Relaxed structures: P42/mnm MgF2(100) on R-3m KLuS2(10-11)

4 cells of MgF2(100) on 2 of KLuS2(10-11), with [012] along [01-1-1]; the film is strained by +3.8% and +0.0% in the plane and −2.1% along its normal. The learned potential PET-MAD placed the film on the substrate, for up to three pairs of terminations. DFT then relaxed up to 6 Å on each side of the interface, with the rest of the substrate held and the rest of the film rigid, and the same atoms of each slab alone.

The interface (64 F, 12 K, 12 Lu, 32 Mg and 24 S atoms), relaxed in r2SCAN+rVV10:
144
Lattice="-1.9641 7.3403 0 -7.8564 0 0 0 0 51.84" pbc="T T F"
K -5.919 4.393 6.592
S -7.83 6.631 7.411
S -3.957 6.55 7.464
Lu -7.874 0.524 8.495
Lu -3.914 0.577 8.533
S -5.906 2.347 9.194
S -1.95 2.295 9.229
K -7.899 4.645 9.91
K -3.886 4.625 9.935
S -5.902 6.961 10.92
S -1.954 6.964 10.913
Lu -5.893 1.324 11.722
Lu -1.962 1.312 11.721
S -7.856 2.914 12.623
S -3.928 2.914 12.623
K -5.892 5.238 13.407
K -1.964 5.238 13.407
S -5.892 0.222 14.191
S -1.964 0.222 14.191
Lu -7.856 1.831 15.088
Lu -3.928 1.831 15.088
S -5.892 3.439 15.984
S -1.964 3.439 15.984
K -7.856 5.764 16.768
K -3.928 5.764 16.768
S -7.856 0.747 17.552
S -3.928 0.747 17.552
Lu -5.892 2.356 18.449
Lu -1.964 2.356 18.449
S -7.856 3.965 19.345
S -3.928 3.965 19.345
K -5.892 6.289 20.129
K -1.964 6.289 20.129
S -5.892 1.273 20.913
S -1.964 1.273 20.913
Lu -7.86 2.873 21.819
Lu -3.94 2.899 21.771
S -5.902 4.491 22.731
S -1.976 4.506 22.735
K -7.919 6.796 23.632
K -3.895 6.783 23.552
S -3.908 1.817 24.151
S -7.925 1.797 24.266
Lu -5.919 3.296 25.163
Lu -2.002 3.424 25.163
S -7.852 4.764 26.199
S -4.033 4.944 26.292
K -3.698 0.142 26.481
F -5.382 2.255 26.936
F -2.514 2.485 27.138
F -8.118 1.028 27.45
F -7.376 6.988 28.03
Mg -4.266 3.269 28.167
Mg -6.983 5.14 28.462
Mg -9.214 7.055 28.46
Mg -1.7 1.505 28.569
F -3.599 1.61 29.206
F -6.08 3.568 29.199
F -8.741 5.338 29.332
F -3.216 7.108 29.333
F -3.429 4.338 29.713
F -0.895 2.678 29.801
F -5.853 6.16 29.794
F -6.485 0.811 29.912
Mg -4.592 0.539 30.592
Mg -6.962 2.491 30.712
Mg -1.677 4.246 30.719
Mg -4.107 6.006 30.675
F -2.791 0.373 31.544
F -5.175 2.233 31.536
F -7.689 4.101 31.565
F -2.341 5.866 31.609
F -7.451 6.8 32.025
F -7.934 1.343 32.07
F -2.539 3.127 32.053
F -5.003 4.944 32.052
Mg -1.878 1.492 32.947
Mg -4.333 3.327 32.947
Mg -6.788 5.162 32.947
Mg -9.244 6.997 32.947
F -3.673 1.686 33.837
F -6.128 3.521 33.837
F -8.584 5.356 33.837
F -3.182 7.191 33.837
F -6.37 0.767 34.301
F -0.969 2.602 34.301
F -3.424 4.438 34.301
F -5.879 6.273 34.301
Mg -4.577 0.572 35.192
Mg -7.032 2.407 35.192
Mg -1.63 4.242 35.192
Mg -4.085 6.077 35.192
F -2.782 0.378 36.084
F -5.237 2.213 36.084
F -7.693 4.048 36.084
F -2.291 5.883 36.084
F -7.941 1.296 36.545
F -2.54 3.131 36.545
F -4.995 4.966 36.545
F -7.45 6.801 36.545
Mg -1.878 1.492 37.438
Mg -4.333 3.327 37.438
Mg -6.788 5.162 37.438
Mg -9.244 6.997 37.438
F -3.673 1.686 38.328
F -6.128 3.521 38.328
F -8.584 5.356 38.328
F -3.182 7.191 38.328
F -6.37 0.767 38.792
F -0.969 2.602 38.792
F -3.424 4.438 38.792
F -5.879 6.273 38.792
Mg -4.577 0.572 39.683
Mg -7.032 2.407 39.683
Mg -1.63 4.242 39.683
Mg -4.085 6.077 39.683
F -2.783 0.382 40.582
F -5.238 2.217 40.582
F -7.693 4.052 40.582
F -2.292 5.887 40.582
F -7.936 1.305 41.056
F -2.534 3.14 41.056
F -4.989 4.975 41.056
F -7.444 6.81 41.056
Mg -1.875 1.491 41.947
Mg -4.33 3.326 41.947
Mg -6.785 5.161 41.947
Mg -9.24 6.996 41.947
F -3.68 1.666 42.833
F -6.136 3.501 42.833
F -8.591 5.336 42.833
F -3.189 7.171 42.833
F -6.428 0.696 43.386
F -1.027 2.532 43.386
F -3.482 4.367 43.386
F -5.937 6.202 43.386
Mg -4.541 0.627 44.239
Mg -6.996 2.463 44.239
Mg -1.595 4.298 44.239
Mg -4.05 6.133 44.239
F -2.969 0.165 45.221
F -5.424 2 45.221
F -7.88 3.836 45.221
F -2.478 5.671 45.221

The strained slab of P42/mnm MgF2(100) alone (64 F and 32 Mg atoms), relaxed in r2SCAN+rVV10:
96
Lattice="-1.9641 7.3403 0 -7.8564 0 0 0 0 32" pbc="T T F"
F -8.154 1.167 7.117
F -2.752 3.002 7.118
F -5.207 4.838 7.118
F -7.663 6.672 7.117
Mg -1.879 1.616 8.079
Mg -4.335 3.451 8.079
Mg -6.79 5.286 8.079
Mg -9.245 7.121 8.078
F -3.771 1.683 8.93
F -6.226 3.519 8.93
F -8.682 5.354 8.93
F -3.28 7.189 8.93
F -6.423 0.817 9.488
F -1.022 2.652 9.489
F -3.478 4.487 9.489
F -5.933 6.322 9.489
Mg -4.619 0.644 10.364
Mg -7.074 2.479 10.364
Mg -1.673 4.314 10.364
Mg -4.128 6.149 10.364
F -2.822 0.458 11.258
F -5.277 2.293 11.258
F -7.733 4.128 11.258
F -2.331 5.964 11.258
F -7.979 1.372 11.735
F -2.578 3.207 11.735
F -5.033 5.042 11.735
F -7.488 6.877 11.735
Mg -1.916 1.563 12.633
Mg -4.371 3.398 12.633
Mg -6.827 5.233 12.633
Mg -9.282 7.068 12.633
F -3.711 1.758 13.522
F -6.166 3.593 13.522
F -8.621 5.428 13.522
F -3.22 7.263 13.522
F -6.408 0.839 13.986
F -1.007 2.674 13.986
F -3.462 4.509 13.986
F -5.917 6.344 13.986
Mg -4.614 0.644 14.877
Mg -7.07 2.479 14.877
Mg -1.668 4.314 14.877
Mg -4.123 6.149 14.877
F -2.82 0.449 15.769
F -5.276 2.284 15.769
F -7.731 4.119 15.769
F -2.329 5.954 15.769
F -7.98 1.367 16.23
F -2.578 3.202 16.23
F -5.033 5.037 16.23
F -7.488 6.872 16.23
Mg -1.916 1.563 17.123
Mg -4.371 3.398 17.123
Mg -6.827 5.233 17.123
Mg -9.282 7.068 17.123
F -3.711 1.758 18.013
F -6.166 3.593 18.013
F -8.621 5.428 18.013
F -3.22 7.263 18.013
F -6.408 0.839 18.477
F -1.007 2.674 18.477
F -3.462 4.509 18.477
F -5.917 6.344 18.477
Mg -4.614 0.644 19.369
Mg -7.07 2.479 19.369
Mg -1.668 4.314 19.369
Mg -4.123 6.149 19.369
F -2.821 0.454 20.267
F -5.276 2.289 20.267
F -7.731 4.124 20.267
F -2.33 5.959 20.267
F -7.974 1.376 20.741
F -2.572 3.211 20.741
F -5.027 5.046 20.741
F -7.482 6.881 20.741
Mg -1.913 1.562 21.632
Mg -4.368 3.397 21.632
Mg -6.823 5.232 21.632
Mg -9.278 7.067 21.632
F -3.718 1.737 22.519
F -6.174 3.572 22.519
F -8.629 5.407 22.519
F -3.227 7.243 22.519
F -6.466 0.768 23.071
F -1.065 2.603 23.071
F -3.52 4.438 23.071
F -5.975 6.273 23.071
Mg -4.579 0.699 23.924
Mg -7.034 2.534 23.924
Mg -1.633 4.369 23.924
Mg -4.088 6.204 23.924
F -3.007 0.237 24.906
F -5.462 2.072 24.906
F -7.918 3.907 24.906
F -2.516 5.742 24.906
